Relaxed structures from a DFT study of ZrCp(NMe2)3 adsorbed on Si(100)-(2×1), with one Cl on each dimer atom

They can include metastable forms and reference structures, such as a clean host or a free molecule. Learned potentials proposed many of the starting structures, and made any amorphous part.

A slab (C11Cl8H39N3Si56Zr), relaxed in r2SCAN+rVV10 with the first 32 atoms held:
118
Lattice="10.8715 0 0 0 10.8715 0 0 0 35" pbc="T T F"
H 0.805 0.805 5.004
H 6.24 0.804 5
H 1.913 1.913 5.004
H 7.35 1.914 5
H 3.523 3.523 5.004
H 8.958 3.522 5
H 4.63 4.63 5.004
H 10.068 4.632 5
H 0.804 6.24 5
H 6.241 6.241 5.004
H 7.348 7.348 5.004
H 1.914 7.35 5
H 3.522 8.958 5
H 8.959 8.959 5.004
H 4.632 10.068 5
H 10.066 10.066 5.004
Si 0 0 5.927
Si 5.436 0 5.927
Si 2.718 2.718 5.927
Si 8.154 2.718 5.927
Si 0 5.436 5.927
Si 5.436 5.436 5.927
Si 2.718 8.154 5.927
Si 8.154 8.154 5.927
Si 4.077 1.359 7.286
Si 9.513 1.359 7.286
Si 1.359 4.077 7.286
Si 6.795 4.077 7.286
Si 4.077 6.795 7.286
Si 9.513 6.795 7.286
Si 1.359 9.513 7.286
Si 6.795 9.513 7.286
Si 8.131 0.022 8.642
Si 5.457 2.696 8.642
Si 10.851 2.739 8.643
Si 8.176 5.414 8.643
Si 2.697 5.457 8.643
Si 0.022 8.133 8.642
Si 5.414 8.176 8.642
Si 2.74 10.85 8.644
Si 1.361 1.36 9.924
Si 4.077 4.075 9.922
Si 6.795 6.795 9.922
Si 9.512 9.513 9.921
Si 6.793 1.358 10.076
Si 9.514 4.077 10.076
Si 1.36 6.796 10.075
Si 4.078 9.512 10.078
Si 0 0 11.242
Si 2.721 2.716 11.248
Si 5.436 5.435 11.242
Si 8.152 8.156 11.242
Si 5.435 0 11.476
Si 8.153 2.717 11.469
Si 0.003 5.437 11.471
Si 2.718 8.153 11.474
Si 9.575 1.292 12.72
Si 4.012 1.422 12.733
Si 1.428 4.014 12.724
Si 6.731 4.141 12.72
Si 4.141 6.725 12.724
Si 9.449 6.862 12.717
Si 6.862 9.448 12.726
Si 1.294 9.581 12.722
Si 2.203 0.51 13.939
Si 0.496 2.22 13.927
Si 4.943 3.218 13.939
Si 3.228 4.926 13.942
Si 7.654 5.941 13.926
Si 5.94 7.645 13.928
Si 10.369 8.658 13.929
Si 8.657 10.369 13.94
Cl 2.666 0.027 15.889
Cl 5.474 2.72 15.868
Cl 10.854 2.725 15.859
Cl 2.734 5.412 15.883
Cl 8.154 5.457 15.866
Cl 0.014 8.145 15.859
Cl 5.438 8.122 15.868
Cl 8.168 10.863 15.879
H 5.193 0.003 17.285
H 10.554 10.831 17.612
H 7.998 2.383 17.954
H 9.01 8.87 18.076
H 6.391 9.877 18.108
H 9.171 3.675 18.238
C 5.542 10.543 18.275
H 7.428 4.004 18.368
H 4.341 2.043 18.464
C 10.373 0.281 18.647
C 8.211 3.26 18.58
H 10.437 1.371 18.677
H 4.725 9.949 18.72
N 5.92 0.79 19.104
C 8.98 9.262 19.103
N 9.082 10.705 19.126
H 0.323 10.747 19.259
C 4.793 1.65 19.387
H 8.036 8.926 19.546
H 9.799 8.782 19.663
H 3.994 1.121 19.933
H 5.102 2.507 19.993
N 8.258 2.909 19.99
Zr 7.693 0.942 20.178
H 9.553 4.485 20.515
H 7.834 4.86 20.674
C 8.579 4.058 20.797
H 6.854 9.219 21.784
H 8.621 3.796 21.853
C 7.177 10.212 22.063
H 5.254 0.46 22.186
H 9.392 10.005 22.19
C 6.329 0.455 22.284
C 8.513 10.624 22.286
C 8.492 1.123 22.618
C 7.141 1.555 22.622
H 9.357 1.735 22.826
H 6.794 2.556 22.833

A slab (C11Cl8H39N3Si56Zr), relaxed in r2SCAN+rVV10 with the first 32 atoms held:
118
Lattice="10.8715 0 0 0 10.8715 0 0 0 35" pbc="T T F"
H 0.805 0.805 5.004
H 6.24 0.804 5
H 1.913 1.913 5.004
H 7.35 1.914 5
H 3.523 3.523 5.004
H 8.958 3.522 5
H 4.63 4.63 5.004
H 10.068 4.632 5
H 0.804 6.24 5
H 6.241 6.241 5.004
H 7.348 7.348 5.004
H 1.914 7.35 5
H 3.522 8.958 5
H 8.959 8.959 5.004
H 4.632 10.068 5
H 10.066 10.066 5.004
Si 0 0 5.927
Si 5.436 0 5.927
Si 2.718 2.718 5.927
Si 8.154 2.718 5.927
Si 0 5.436 5.927
Si 5.436 5.436 5.927
Si 2.718 8.154 5.927
Si 8.154 8.154 5.927
Si 4.077 1.359 7.286
Si 9.513 1.359 7.286
Si 1.359 4.077 7.286
Si 6.795 4.077 7.286
Si 4.077 6.795 7.286
Si 9.513 6.795 7.286
Si 1.359 9.513 7.286
Si 6.795 9.513 7.286
Si 8.132 0.022 8.643
Si 5.456 2.697 8.642
Si 10.85 2.739 8.643
Si 8.174 5.415 8.643
Si 2.696 5.458 8.643
Si 0.022 8.132 8.641
Si 5.414 8.176 8.643
Si 2.74 10.85 8.643
Si 1.359 1.358 9.922
Si 4.077 4.078 9.923
Si 6.792 6.794 9.924
Si 9.513 9.51 9.92
Si 6.792 1.359 10.075
Si 9.511 4.075 10.076
Si 1.36 6.797 10.076
Si 4.078 9.513 10.078
Si 2.719 2.718 11.242
Si 5.434 5.436 11.248
Si 8.153 8.154 11.242
Si 0.001 10.867 11.241
Si 5.436 0.002 11.476
Si 8.148 2.718 11.472
Si 10.87 5.437 11.467
Si 2.719 8.155 11.475
Si 9.571 1.286 12.714
Si 4.011 1.428 12.728
Si 1.424 4.016 12.716
Si 6.727 4.142 12.729
Si 4.139 6.73 12.729
Si 9.445 6.857 12.719
Si 6.863 9.448 12.724
Si 1.297 9.58 12.727
Si 2.207 0.518 13.936
Si 0.492 2.219 13.913
Si 4.926 3.227 13.942
Si 3.212 4.935 13.941
Si 7.65 5.941 13.937
Si 5.942 7.651 13.932
Si 10.373 8.648 13.929
Si 8.664 10.361 13.941
Cl 10.828 2.708 15.843
Cl 2.683 0.067 15.89
Cl 5.423 2.738 15.882
Cl 2.69 5.413 15.875
Cl 8.133 5.467 15.884
Cl 0.022 8.113 15.852
Cl 5.461 8.153 15.87
Cl 8.177 10.852 15.882
H 2.717 8.358 17.193
H 2.792 3.119 17.687
H 10.303 4.663 17.858
H 3.581 7.146 18.137
C 3.016 8.076 18.212
H 0.8 9.547 18.227
H 1.198 3.098 18.444
H 4.468 4.794 18.447
H 9.689 7.221 18.355
C 2.256 3.261 18.636
H 3.702 8.858 18.577
C 10.174 5.103 18.836
C 9.854 6.454 19.096
N 1.871 7.929 19.085
N 2.49 4.574 19.187
C 1.153 9.179 19.202
H 2.606 2.471 19.32
C 3.915 4.786 19.398
H 1.796 9.967 19.626
H 4.105 5.74 19.903
H 0.285 9.078 19.858
H 4.349 3.996 20.03
Zr 1.377 6.128 19.975
C 10.315 4.437 20.08
H 10.566 3.397 20.221
C 9.819 6.629 20.499
H 9.608 7.55 21.022
C 10.097 5.379 21.107
N 2.228 6.365 21.852
H 2.406 8.45 21.864
H 2.166 4.293 22.183
H 10.147 5.189 22.168
C 2.502 7.602 22.544
C 2.374 5.222 22.724
H 3.524 7.613 22.955
H 3.397 5.148 23.123
H 1.817 7.764 23.393
H 1.693 5.266 23.59

A slab (C11Cl8H39N3Si56Zr), relaxed in r2SCAN+rVV10 with the first 32 atoms held:
118
Lattice="10.8715 0 0 0 10.8715 0 0 0 35" pbc="T T F"
H 0.805 0.805 5.004
H 6.24 0.804 5
H 1.913 1.913 5.004
H 7.35 1.914 5
H 3.523 3.523 5.004
H 8.958 3.522 5
H 4.63 4.63 5.004
H 10.068 4.632 5
H 0.804 6.24 5
H 6.241 6.241 5.004
H 7.348 7.348 5.004
H 1.914 7.35 5
H 3.522 8.958 5
H 8.959 8.959 5.004
H 4.632 10.068 5
H 10.066 10.066 5.004
Si 0 0 5.927
Si 5.436 0 5.927
Si 2.718 2.718 5.927
Si 8.154 2.718 5.927
Si 0 5.436 5.927
Si 5.436 5.436 5.927
Si 2.718 8.154 5.927
Si 8.154 8.154 5.927
Si 4.077 1.359 7.286
Si 9.513 1.359 7.286
Si 1.359 4.077 7.286
Si 6.795 4.077 7.286
Si 4.077 6.795 7.286
Si 9.513 6.795 7.286
Si 1.359 9.513 7.286
Si 6.795 9.513 7.286
Si 8.132 0.022 8.642
Si 5.457 2.696 8.643
Si 10.85 2.74 8.641
Si 8.176 5.415 8.643
Si 2.697 5.457 8.642
Si 0.022 8.132 8.643
Si 5.415 8.175 8.642
Si 2.74 10.85 8.643
Si 1.359 1.361 9.921
Si 4.077 4.078 9.924
Si 6.794 6.795 9.923
Si 9.512 9.514 9.921
Si 6.795 1.358 10.077
Si 9.514 4.077 10.076
Si 1.362 6.795 10.077
Si 4.079 9.512 10.077
Si 0 0.002 11.241
Si 2.717 2.719 11.244
Si 5.436 5.436 11.246
Si 8.152 8.157 11.243
Si 8.155 2.717 11.471
Si 0.005 5.435 11.471
Si 2.723 8.152 11.475
Si 5.437 10.869 11.475
Si 9.578 1.294 12.724
Si 4.011 1.424 12.722
Si 1.429 4.014 12.728
Si 6.732 4.14 12.722
Si 4.146 6.729 12.731
Si 9.45 6.861 12.715
Si 6.86 9.446 12.731
Si 1.297 9.582 12.718
Si 2.214 0.506 13.938
Si 0.502 2.216 13.935
Si 4.935 3.217 13.932
Si 3.228 4.93 13.945
Si 7.661 5.935 13.93
Si 5.948 7.643 13.944
Si 10.371 8.66 13.922
Si 8.659 10.368 13.94
Cl 2.708 0.007 15.875
Cl 5.432 2.71 15.865
Cl 10.857 2.716 15.868
Cl 2.743 5.408 15.886
Cl 8.182 5.437 15.861
Cl 5.469 8.118 15.89
Cl 0.017 8.165 15.856
Cl 8.177 10.853 15.885
H 10.802 5.56 17.236
H 7.848 3.067 17.533
H 6.213 4.863 17.898
H 8.515 7.479 17.854
C 0.268 5.565 18.262
H 7.271 8.553 18.495
H 8.968 9.067 18.499
C 8.102 3.17 18.6
C 8.303 8.201 18.65
H 9.123 2.812 18.734
H 0.51 7.737 18.713
H 0.36 3.395 18.761
C 6.567 4.95 18.936
C 0.579 6.709 19.036
C 0.486 4.421 19.068
N 7.954 4.533 19.064
H 7.438 2.485 19.151
H 6.443 5.989 19.247
H 5.9 4.325 19.552
N 8.47 7.603 19.957
Zr 9.348 5.744 20.053
C 0.914 4.856 20.338
C 0.97 6.27 20.323
C 8.192 8.55 21.012
H 7.158 8.922 20.951
H 8.852 9.43 20.956
H 1.248 6.908 21.149
H 1.147 4.219 21.178
H 7.115 5.303 21.624
H 8.331 8.083 21.988
N 9.177 5.397 22.077
C 7.795 5.183 22.473
H 7.637 4.173 22.881
H 0.217 5.478 22.936
C 10.055 5.279 23.215
H 7.485 5.904 23.244
H 10.008 4.274 23.663
H 9.777 5.992 24.005
